Relaxed structures: Nb3Be on amorphous HfSiO4

The learned potential PET-MAD made the oxide and the electrode by melting and quenching. DFT then relaxed the atoms toward forces of 0.1 eV/Å.

A periodic stack of oxide and electrode (Be20Hf19Nb58O76Si19), relaxed in r2SCAN:
192
Lattice="10.5 0 0 0 10.5 0 0 0 27.4691" pbc="T T T"
O 10.476 7.471 0.068
Hf 8.751 5.896 0.235
O 10.477 2.703 0.275
O 1.684 9.706 0.334
O 7.335 4.563 0.584
O 4.711 8.245 0.597
Si 6.042 3.655 0.876
O 4.64 4.595 1.004
O 9.68 10.369 1.401
Hf 1.242 6.441 1.696
O 7.766 7.151 1.733
Hf 10.182 1.797 1.939
O 3.378 6.509 1.86
Hf 8.062 9.133 1.945
Si 1.955 9.767 1.93
O 9.925 5.637 2.094
Si 4.852 8.852 2.155
O 6.234 9.74 2.158
O 6.067 2.899 2.283
O 2.072 4.469 2.297
Si 3.613 4.953 2.309
O 3.493 9.706 2.357
O 1.429 0.718 2.517
O 1.123 8.473 2.515
O 8.393 1.928 2.652
Si 7.249 2.796 3.407
O 5.002 7.878 3.422
O 0.345 2.788 3.598
O 9.021 8.389 3.616
O 7.765 4.325 3.681
O 4.399 4.639 3.677
Hf 8.098 6.27 3.656
O 1.405 6.474 3.843
O 3.781 1.526 4.205
Hf 1.895 1.608 4.337
Hf 0.622 4.679 4.364
Hf 0.295 8.044 4.525
O 6.73 1.969 4.681
O 1.37 9.864 4.854
O 2.346 3.72 4.992
O 9.649 6.188 4.971
O 6.828 6.864 5.06
Si 3.855 4.358 5.212
Hf 4.904 7.63 5.419
Hf 5.125 1.235 5.628
O 4.313 9.726 5.687
O 3.967 5.82 5.913
O 0.85 1.395 6.118
O 4.688 3.291 6.091
Si 0.788 10.285 6.342
O 9.959 9.352 6.418
Nb 10.11 2.839 7.096
Nb 10.161 5.538 7.085
Nb 7.43 7.284 7.072
O 3.646 7.98 7.126
O 3.775 1.079 7.251
Si 3.619 9.73 7.282
O 1.88 9.802 7.464
Nb 7.789 9.868 7.676
Nb 7.414 1.84 7.858
Be 8.169 4.251 7.867
Be 5.148 8.083 8.036
Nb 5.974 5.495 8.207
Nb 2.817 6.288 8.202
Nb 10.443 8.041 8.237
Nb 4.407 3.02 8.312
Nb 1.565 3.457 8.81
Nb 5.02 0.481 8.987
Be 9.783 4.066 9.301
Be 0.613 5.955 9.329
Nb 9.524 1.614 9.52
Nb 8.54 6.063 9.567
Be 4.633 6.821 9.802
Nb 1.355 9.798 9.834
Nb 6.879 8.22 9.864
Be 4.171 8.86 9.874
Be 9.062 9.597 9.944
Nb 6.88 3.35 9.967
Be 7.277 0.39 10.105
Be 3.189 2.063 10.373
Nb 4.005 4.574 10.689
Be 6.284 5.804 10.771
Nb 2.331 7.294 10.863
Nb 1.26 4.554 11.156
Nb 9.947 7.629 11.232
Be 5.651 9.951 11.186
Nb 0.789 1.816 11.428
Nb 5.411 1.874 11.622
Nb 8.882 4.245 11.735
Be 10.076 10.186 11.658
Nb 3.148 10.293 11.715
Nb 5.003 7.762 12.098
Nb 8.388 1.571 12.218
Nb 7.754 9.417 12.437
Nb 5.84 4.38 12.881
Nb 7.563 6.678 12.859
Nb 2.915 2.568 12.993
Nb 1.147 8.667 13.044
Nb 10.398 5.895 13.241
Nb 3 5.453 13.361
Nb 5.077 0.047 13.7
Be 5.323 6.498 14.01
Nb 0.402 3.435 14.072
Be 2.485 0.247 14.205
Nb 10.335 0.56 14.161
Nb 8.066 3.684 14.387
Nb 3.412 8.288 14.489
Nb 7.615 0.827 14.781
Nb 9.19 8.136 14.797
Nb 4.721 2.656 14.978
Be 6.922 5.981 15.355
Nb 6.133 8.443 15.374
Be 2.453 3.923 15.464
Nb 1.4 6.453 15.464
Be 1.853 1.872 15.63
Nb 4.375 5.482 15.846
Nb 9.267 5.271 16.01
Nb 1.134 9.66 16.168
Nb 3.69 10.494 16.515
Nb 9.719 1.847 16.561
Nb 6.719 3.711 16.617
Nb 6.043 0.791 16.8
Be 7.884 7.355 16.853
Nb 8.678 9.688 16.852
Nb 0.705 3.675 17.329
Nb 3.357 7.843 17.311
Nb 10.374 7.193 17.443
Nb 3.693 3.037 17.497
Be 1.559 1.264 17.659
Nb 2.457 5.456 17.861
Nb 5.806 6.291 17.889
Nb 6.115 8.942 18.063
Be 0.37 9.684 18.59
O 5.758 6.02 20.052
O 10.458 9.546 20.135
O 8.457 7.513 20.42
Hf 3.95 5.232 20.535
O 3.891 3.337 20.976
Si 9.668 8.353 21.038
O 2.095 1.342 21.07
Hf 0.321 0.696 21.448
O 8.232 4.545 21.367
O 4.737 0.87 21.48
O 9.819 2.353 21.549
Hf 7.206 6.187 21.473
Si 3.51 1.908 21.598
O 2.568 6.109 21.589
O 0.317 7.439 21.694
O 0.317 4.782 21.935
Si 9.509 3.854 22.072
O 9.093 9.421 22.19
Si 1.119 6.152 22.294
O 5.618 5.759 22.781
O 6.535 9.537 22.883
O 7.889 7.25 23.028
O 0.781 0.111 23.222
Hf 5.649 0.716 23.229
Si 7.945 8.829 23.235
O 7.189 1.882 23.278
O 3.492 2.004 23.281
O 9.081 3.743 23.668
O 1.21 6.285 23.907
O 3.767 4.428 23.984
Si 5.257 5.089 24.219
Si 7.712 3.03 24.296
Si 2.983 3.09 24.433
O 6.451 4.005 24.526
O 1.389 3.186 24.584
Si 1.184 10.217 24.717
O 8.304 9.128 24.798
O 2.772 10.195 24.921
O 5.254 0.793 25.218
O 0.591 8.745 25.268
O 5.062 5.851 25.648
O 8.406 2.513 25.657
O 0.299 0.641 25.78
Hf 10.298 3.11 25.839
Hf 1.092 6.768 25.79
O 5.877 8.728 25.759
O 3.539 2.668 25.895
Si 7.431 8.46 26.025
O 2.991 7.719 26.058
O 10.097 5.108 26.286
O 7.817 6.925 26.308
Hf 4.098 9.482 26.263
Si 4.705 1.712 26.464
O 5.832 2.63 27.134
Hf 10.293 9.58 27.058
Hf 4.031 6.452 27.225
O 2.092 5.762 27.274
O 8.157 9.243 27.3
O 4.158 0.569 27.452

A periodic stack of oxide and electrode (Be20Hf19Nb58O76Si19), relaxed in r2SCAN:
192
Lattice="10.5 0 0 0 10.5 0 0 0 26.2582" pbc="T T T"
O 5.332 3.735 0.177
Si 6.394 6.541 0.181
Si 6.951 3.686 0.339
Si 3.732 4.079 0.266
O 3.397 8.299 0.264
O 7.388 5.249 0.361
O 7.227 7.879 0.441
Si 2.939 9.849 0.365
O 3.183 5.616 0.472
O 6.709 0.211 0.851
O 0.169 5.886 0.937
Si 10.424 10.263 0.877
O 3.971 0.276 1.192
Si 3.662 6.988 1.228
O 1.547 10.088 1.268
O 5.251 6.648 1.357
O 9.574 9.004 1.361
O 7.613 2.979 1.621
O 3.354 3.311 1.658
Si 5.415 0.325 1.895
O 10.162 1.008 1.865
Hf 7.697 8.993 1.982
O 0.528 3.21 2.417
O 2.886 7.359 2.584
O 5.618 9.384 2.66
Hf 9.067 2.494 2.842
Hf 0.373 5.128 2.806
O 5.381 1.49 2.976
Hf 1.401 1.129 3.107
Si 3.301 3.7 3.219
O 8.153 0.131 3.263
O 2.354 4.964 3.443
O 9.197 4.352 3.744
O 7.435 7.881 3.67
O 2.893 2.268 3.932
O 4.649 3.944 4.105
O 1.683 10.244 4.306
O 10.413 1.658 4.43
O 4.869 6.758 4.351
O 7.8 2.256 4.517
O 0.677 6.315 4.552
Hf 2.683 6.988 4.575
Hf 5.452 8.657 4.571
Si 7.709 0.624 4.714
Hf 4.896 1.911 4.886
O 6.205 0.193 5.133
O 7.247 5.739 5.185
Si 7.793 7.286 5.157
O 3.619 8.786 5.157
O 9.278 7.698 5.491
Hf 8.238 3.993 5.722
Hf 5.237 5.257 5.695
O 8.744 0.274 5.94
Si 10.062 1.3 5.986
O 6.061 3.296 5.972
O 3.315 5.751 6.073
Si 0.023 6.766 6.089
O 1.378 8.003 6.122
O 6.701 8.07 6.107
O 3.812 0.862 6.176
O 9.643 5.307 6.335
Hf 2.289 9.921 6.306
O 9.531 2.673 6.627
O 0.778 0.723 6.832
Be 6.059 3.171 7.545
Nb 3.317 5.996 8.123
Nb 4.595 0.369 8.202
Nb 7.628 0.17 8.328
Nb 1.21 7.57 8.335
Nb 9.549 5.47 8.428
Nb 6.725 7.827 8.428
Nb 8.705 2.841 8.629
Be 2.61 9.603 8.879
Nb 1.071 1.036 9.103
Nb 5.943 5.183 9.08
Nb 9.307 8.522 9.136
Nb 3.274 3.365 9.307
Be 1.448 5.262 9.512
Nb 5.996 2.053 9.76
Nb 4.307 8.067 9.831
Be 8.109 6.391 10.188
Nb 10.467 3.421 10.447
Be 3.746 5.551 10.527
Nb 3.728 0.506 10.63
Be 0 6.643 10.564
Nb 6.468 9.736 10.577
Be 2.185 7.005 10.702
Nb 8.794 0.764 10.754
Nb 0.929 9.336 10.791
Nb 7.481 3.824 11.024
Be 2.148 2.359 11.199
Nb 6.005 6.587 11.482
Be 0.558 1.238 11.716
Nb 8.605 8.29 11.798
Nb 4.232 3.499 11.891
Be 3.009 8.694 12.019
Nb 1.661 4.794 12.098
Nb 9.055 5.52 12.476
Nb 6.066 1.445 12.607
Be 3.591 6.628 12.555
Nb 0.925 7.312 12.911
Nb 5.335 8.928 12.898
Nb 3.022 0.574 13.025
Nb 8.993 2.594 13.056
Nb 6.08 4.583 13.513
Nb 0.185 10.112 13.522
Be 7.286 7.062 13.579
Nb 1.437 2.625 13.802
Nb 7.873 10.158 13.86
Be 9.267 7.421 14.378
Nb 2.769 8.528 14.705
Nb 4.14 2.701 14.833
Nb 2.81 5.409 14.843
Nb 10.473 4.701 14.881
Nb 5.089 7.024 14.897
Nb 5.131 10.419 15.191
Nb 6.864 2.396 15.282
Nb 7.734 5.187 15.312
Be 0.741 7.019 15.327
Nb 9.632 1.673 15.382
Nb 2.07 0.678 15.838
Nb 7.296 8.285 15.861
Be 5.23 4.8 16.036
Nb 10.132 9.262 16.134
Be 7.696 0.197 16.484
Nb 1.48 3.025 16.921
Be 1.543 7.805 17.038
Nb 9.366 6.59 17.062
Nb 4.668 1.809 17.344
Be 6.412 3.753 17.4
Nb 1.216 5.415 17.42
Nb 3.906 6.712 17.412
Nb 3.276 9.488 17.374
Nb 8.987 3.579 17.531
Nb 6.689 6.375 17.839
Nb 10.174 0.952 17.898
Nb 5.794 9.527 17.928
Nb 3.837 4.26 18.111
Nb 8.278 9.231 18.438
Be 0.279 8.637 18.536
Nb 7.199 1.649 18.619
Be 2.468 1.613 18.741
Si 8.844 5.644 19.452
O 9.1 3.977 19.673
Hf 0.449 3.1 19.887
O 7.195 5.806 19.927
O 9.996 8.676 19.874
O 10.312 1.136 20.061
O 2.461 1.923 20.278
O 4.149 4.035 20.295
O 6.451 2.515 20.727
O 9.678 6.169 20.767
O 7.918 0.504 20.965
Hf 6.088 4.564 21.018
Si 3.101 3.137 21.14
Si 10.165 7.662 21.148
Si 9.45 0.988 21.423
O 1.716 3.954 21.571
O 1.211 7.548 21.578
Si 6.61 1.227 21.722
O 5.235 0.469 22.017
O 9.575 2.526 22.003
O 5.079 5.543 22.427
O 9.22 8.169 22.352
O 7.479 4.481 22.505
O 10.036 0.049 22.553
O 3.67 2.706 22.606
O 2.431 9.77 22.832
O 6.826 7.455 22.961
O 7.328 1.624 23.174
Hf 2.282 7.686 23.195
Hf 3.708 0.752 23.375
Si 5.456 6.749 23.436
O 4.224 7.774 23.405
Hf 8.568 3.376 23.518
Si 8.197 8.021 23.59
O 1.529 1.719 23.697
Hf 1.722 3.724 23.696
O 1.777 5.838 24.024
Hf 0.799 10.368 24.019
O 10.279 4.261 24.349
O 7.827 9.455 24.302
O 8.901 6.95 24.61
O 0.92 8.231 24.616
O 5.192 0.622 24.712
Hf 7.038 0.609 25.011
O 5.676 6.329 25.006
O 2.653 0 25.206
Hf 0.135 6.285 25.236
O 7.579 2.795 25.344
O 2.948 3.513 25.256
O 10.126 0.218 25.634

A periodic stack of oxide and electrode (Be20Hf19Nb58O76Si19), relaxed in r2SCAN:
192
Lattice="10.5 0 0 0 10.5 0 0 0 26.3512" pbc="T T T"
Si 1.475 7.926 0.092
O 3.596 0.373 0.255
Hf 5.148 3.692 0.299
O 5.376 7.216 0.301
O 8.601 8.882 0.362
O 8.687 1.272 0.531
O 5.949 9.692 0.614
Si 5.051 0.518 0.93
O 3.785 5.271 1.016
O 1.469 9.307 0.969
O 8.79 6.604 1.41
Hf 1.981 0.943 1.496
O 2.804 2.759 1.525
O 1.707 6.886 1.454
Si 5.47 8.35 1.463
O 0.172 4.258 1.621
Hf 2.04 4.563 1.947
Si 9.098 1.413 2.111
O 5.726 3.929 2.16
O 4.06 8.613 2.186
O 0.206 1.248 2.305
O 5.104 0.842 2.482
Hf 9.009 4.785 2.521
O 6.621 8.067 2.529
Hf 8.463 8.664 2.622
O 8.589 2.825 2.686
O 8.395 0.083 2.761
Hf 2.064 8.331 2.852
O 0.003 8.497 3.388
O 2.407 10.311 3.39
Si 5.868 4.621 3.61
O 4.984 5.993 3.656
O 2.243 4.312 3.886
O 7.431 5.005 3.919
O 10.046 5.614 3.954
Hf 4.577 10.467 4.203
O 2.762 7.234 4.3
O 3.493 1.673 4.672
Si 4.319 7.033 4.731
O 8.399 8.567 4.771
O 5.646 3.599 4.868
O 4.95 8.541 4.901
Si 10.008 8.68 4.968
Hf 1.775 0.821 5.289
Si 1.85 3.948 5.407
O 0.894 2.615 5.507
Si 10.214 5.906 5.527
O 0.165 10.02 5.542
O 5.739 0.629 5.697
O 0.088 7.455 5.834
Hf 7.441 3.991 6.035
O 1.024 5.168 6.075
O 4.467 6.287 6.15
Hf 4.654 2.362 6.311
O 8.874 5.504 6.316
O 3.087 3.836 6.467
O 8.743 2.648 6.843
Nb 7.321 8.408 6.965
Be 5.71 6.146 7.098
Nb 4.821 9.569 7.187
Nb 7.241 1.164 7.474
Be 2.604 0.584 7.685
Nb 0.193 2.049 7.742
Nb 0.324 9.984 7.791
Nb 3.296 5.909 7.904
Nb 8.004 6.14 8.204
Nb 5.935 3.866 8.527
Nb 2.67 3.132 8.59
Be 0.519 4.605 8.869
Nb 8.587 3.438 8.954
Nb 0.63 7.347 8.97
Nb 4.463 1.192 9.221
Nb 8.75 8.756 9.302
Nb 2.99 8.988 9.312
Nb 6.319 9.754 9.438
Nb 5.223 6.858 9.496
Be 1.646 0.948 9.652
Be 6.916 1.665 9.777
Nb 9.391 0.848 10.154
Be 0.689 9.555 10.208
Be 7.098 5.165 10.391
Nb 2.343 5.463 10.358
Nb 9.52 5.797 10.67
Nb 0.452 3.046 10.942
Nb 4.812 4.059 10.851
Nb 6.961 7.567 11.327
Be 5.594 1.429 11.534
Nb 3.161 2.231 11.56
Nb 7.744 2.939 11.576
Nb 4.371 9.602 11.596
Nb 1.895 7.962 11.772
Nb 9.73 8.653 11.959
Nb 7.483 10.289 12.048
Nb 4.253 6.803 12.32
Nb 1.771 0.192 12.396
Nb 0.826 5.754 12.709
Be 5.24 2.881 13.043
Nb 6.418 5.153 13.016
Nb 9.735 1.066 13.216
Nb 9.223 4.264 13.253
Nb 3.243 4.491 13.517
Be 5.899 8.383 13.639
Nb 8.535 7.033 13.779
Nb 5.159 0.394 13.956
Be 3.433 2.057 14.047
Be 3.356 8.815 14.022
Nb 1.042 2.859 14.128
Nb 7.46 2.257 14.224
Be 2.476 6.803 14.293
Nb 0.534 8.756 14.477
Nb 7.894 9.655 14.734
Nb 4.886 6.447 15.221
Nb 0.303 5.491 15.413
Nb 2.124 0.352 15.479
Nb 5.327 3.408 15.461
Be 9.464 3.293 15.634
Nb 7.685 5.131 15.719
Be 2.9 2.793 15.901
Be 6.98 7.631 15.914
Nb 9.477 0.774 16.03
Nb 5.038 9.293 16.136
Be 6.588 0.921 16.208
Be 4.33 1.217 16.378
Nb 2.743 5.104 16.536
Nb 2.272 7.832 16.494
Nb 9.392 7.67 16.566
Be 7.701 2.818 16.779
Be 0.554 9.666 17.118
Nb 0.803 2.524 17.164
Nb 7.586 9.372 17.538
Nb 5.129 4.738 17.695
Nb 9.7 4.856 17.665
Nb 4.78 7.447 17.848
Nb 7.387 6.313 18.034
Nb 3.023 9.93 17.952
O 3.625 0.876 19.512
O 4.306 3.574 19.458
O 1.57 2.677 19.561
Si 3.182 2.419 19.662
O 2.613 9.232 20.075
O 6.926 3.342 20.801
O 1.346 6.841 20.911
Si 2.569 7.884 20.915
O 4.03 7.155 20.96
Hf 5.147 3.746 21.348
O 3.319 2.369 21.389
Hf 3.3 0.113 21.513
O 9.593 2.565 21.545
Hf 0.968 2.61 21.579
O 5.135 9.969 21.941
O 7.591 0.358 21.951
O 1.29 0.667 22.118
O 6.121 5.853 22.131
Hf 7.788 2.307 22.224
O 1.237 4.52 22.236
Si 0.799 6.073 22.24
Si 4.649 6.494 22.318
O 3.866 5.041 22.433
O 9.746 6.374 22.441
O 2.469 8.681 22.401
Si 6.611 9.76 22.614
O 7.212 8.264 22.678
O 5.601 2.422 22.847
Hf 7.908 6.423 23.128
O 7.949 4.303 23.481
O 1.766 6.504 23.537
O 4.257 7.456 23.582
O 3.293 0.469 23.651
O 1.144 2.616 23.864
Si 2.657 7.875 23.891
Hf 2.798 4.285 24.053
Hf 1.196 0.398 24.162
O 6.419 10.259 24.222
Hf 4.907 1.295 24.343
O 7.841 1.976 24.386
O 9.791 10.417 24.416
O 1.756 8.967 24.767
Si 8.079 3.514 24.912
O 3.902 2.892 25.014
O 8.177 6.772 25.045
O 4.516 5.248 25.057
Si 0.626 3.049 25.422
Hf 8.173 0.091 25.463
O 9.61 3.577 25.453
O 1.618 4.293 25.725
O 2.879 7.255 25.66
O 0.077 7.346 25.863
O 1.015 1.549 26.008
O 6.99 4.035 25.973
Si 4.136 6.322 26.194
O 5.741 1.671 26.328
Si 9.018 7.329 26.303

A periodic stack of oxide and electrode (Be20Hf19Nb58O76Si19), relaxed in r2SCAN:
192
Lattice="10.5 0 0 0 10.5 0 0 0 26.6153" pbc="T T T"
O 9.551 3.652 0.12
O 0.061 8.558 0.054
Hf 1.948 9.092 0.147
O 4.028 9.882 0.208
O 2.075 3.071 0.493
Si 9.064 8.833 0.531
Hf 7.774 4.189 0.74
O 5.797 7.721 0.745
O 8.773 10.435 0.813
O 1.479 0.298 0.922
O 4.504 1.752 1.162
Hf 0.413 4.383 1.255
O 2.908 7.848 1.523
O 7.37 2.212 1.749
Si 7.834 0.634 1.909
Hf 2.338 1.685 1.923
O 8.816 7.95 1.856
Hf 4.978 9.017 1.952
O 5.947 4.516 2.092
O 9.065 5.055 2.147
O 6.46 10.351 2.239
O 0.54 2.678 2.521
O 0.871 6.308 2.68
Hf 5.447 2.646 2.773
O 3.53 10.329 2.77
Si 2.252 7.194 2.88
O 3.472 3.162 3.117
O 8.814 0.587 3.299
Hf 9.284 6.697 3.33
O 3.413 6.26 3.527
O 5.448 7.997 3.623
Hf 5.418 5.806 3.697
O 1.805 8.59 3.707
O 7.375 6.42 3.967
O 1.805 0.911 4.138
Si 2.648 9.948 4.079
Hf 10.296 2.097 4.341
O 4.913 1.571 4.409
O 8.874 8.568 4.451
O 6.087 3.951 4.56
O 8.62 3.044 4.742
Si 8.709 10.156 4.674
Hf 3.07 2.671 5.056
O 1.097 3.363 5.063
Hf 6.888 8.019 5.227
O 7.162 10.153 5.191
O 9.829 5.958 5.281
O 3.569 9.712 5.395
O 9.785 0.43 5.609
Si 7.303 3.474 5.584
O 5.348 6.463 5.755
O 3.193 4.436 5.967
Hf 1.287 5.285 5.998
O 1.979 7.225 5.96
Hf 5.411 0.497 6.067
O 6.714 2.222 6.451
O 7.681 4.769 6.559
Hf 3.853 7.726 6.559
O 5.629 8.898 6.742
O 3.899 1.939 6.757
O 8.066 7.325 6.755
Si 9.088 5.802 6.851
O 10.256 4.423 7.163
Be 1.244 7.665 7.254
Nb 5.766 5.356 7.811
Nb 10.353 0.315 7.958
Nb 2.64 0.824 8.121
Nb 3.35 3.904 8.08
Nb 5.566 2.244 8.368
Nb 6.573 7.631 8.411
Nb 0.437 2.938 8.47
Nb 9.425 7.899 8.584
Nb 4.735 9.833 8.699
Nb 0.665 5.766 8.842
Nb 3.832 6.591 9.318
Nb 1.742 8.858 9.478
Be 7.413 9.756 9.512
Nb 8.191 5.16 9.671
Nb 8.616 1.69 9.755
Be 3.552 2.14 10.029
Nb 5.347 3.934 10.374
Be 3.376 0.092 10.709
Nb 1.128 1.325 10.735
Be 6.121 6.361 10.671
Be 1.958 6.659 10.826
Be 7.758 7.814 10.782
Nb 5.23 8.745 10.841
Nb 9.807 9.685 10.755
Nb 2.318 4.234 10.9
Nb 5.803 1.202 10.988
Nb 9.963 3.881 11.079
Nb 10.19 7.036 11.211
Be 7.627 2.965 11.791
Be 9.384 1.547 12.147
Nb 3.965 6.222 12.135
Nb 7.439 10.234 12.097
Nb 2.371 8.67 12.177
Nb 7.928 5.601 12.487
Nb 3.488 1.875 12.614
Be 4.803 10.107 12.992
Nb 0.933 2.858 13.147
Nb 5.617 4.142 13.075
Nb 1.136 5.808 13.218
Nb 5.905 7.615 13.297
Nb 8.94 8.336 13.288
Nb 0.755 0.05 13.482
Be 3.052 4.215 13.51
Nb 6.21 1.746 13.976
Be 8.729 0.65 14.152
Nb 8.87 3.407 14.188
Be 0.751 8.125 14.398
Be 2.27 1.725 14.848
Nb 3.198 8.421 14.84
Nb 6.738 9.808 15.037
Nb 4.227 5.781 15.133
Nb 9.76 6.112 15.127
Be 4.085 3.095 15.153
Nb 4.185 0.423 15.43
Nb 7.237 7.001 15.434
Be 1.726 6.577 15.565
Nb 10.459 1.724 15.699
Nb 1.602 4.077 15.655
Nb 6.572 4.172 15.759
Nb 9.457 9.353 15.808
Be 1.631 10.245 15.85
Nb 7.717 1.411 16.56
Nb 5.246 8.227 16.805
Be 5.284 2.309 16.875
Nb 9.345 3.715 17.148
Nb 0.763 8.209 17.146
Nb 2.572 1.751 17.3
Be 5.781 5.853 17.435
Be 0.274 0.226 17.647
Nb 3.935 4.202 17.585
Nb 3.167 6.852 17.612
Nb 0.665 5.488 17.741
Nb 8.325 6.481 17.787
Nb 7.655 9.223 17.9
Nb 3.035 9.584 17.856
Nb 5.542 0.208 18.151
Nb 6.828 3.731 18.441
O 0.709 4.543 19.645
O 3.148 3.637 19.729
Hf 4.692 2.335 19.897
O 8.711 3.813 20.021
Si 9.599 5.261 19.96
O 8.3 6.441 20.032
O 7.973 9.468 20.013
O 5.827 0.536 20.346
O 6.357 3.26 20.581
Si 1.976 4.335 20.639
Si 7.302 0.167 20.925
O 8.248 1.458 21.079
Si 7.863 3.021 21.178
O 2.532 5.742 21.209
Hf 7.821 7.866 21.349
O 10.017 5.417 21.558
O 1.479 3.365 21.816
O 2.391 8.263 22.038
O 6.147 7.198 22.102
O 7.357 9.805 22.333
Si 2.451 6.723 22.503
O 9.259 7.625 22.631
O 8.082 3.571 22.656
O 3.871 3.106 22.792
O 2.087 1.122 22.936
Si 10.013 6.216 22.953
Si 2.292 2.711 23.057
Hf 2.792 9.808 23.205
O 3.855 6.474 23.348
O 6.226 1.677 23.386
O 1.087 6.371 23.368
Si 5.472 6.581 23.425
O 4.701 9.727 23.47
O 6.184 5.072 23.59
Si 7.739 4.457 23.968
O 9.009 5.469 24.047
Hf 6.368 10.427 24.051
Hf 5.114 3.119 24.343
O 1.779 3.376 24.449
O 5.987 7.421 24.722
O 2.14 9.143 24.839
O 4.113 1.586 25.197
O 7.2 3.571 25.235
O 3.972 4.291 25.548
Si 2.395 4.065 25.809
O 6.259 0.44 26.018
O 7.964 8.449 25.977
Si 6.78 7.329 26.161
Si 4.737 0.791 26.448
O 1.481 5.28 26.399
O 7.41 5.891 26.451
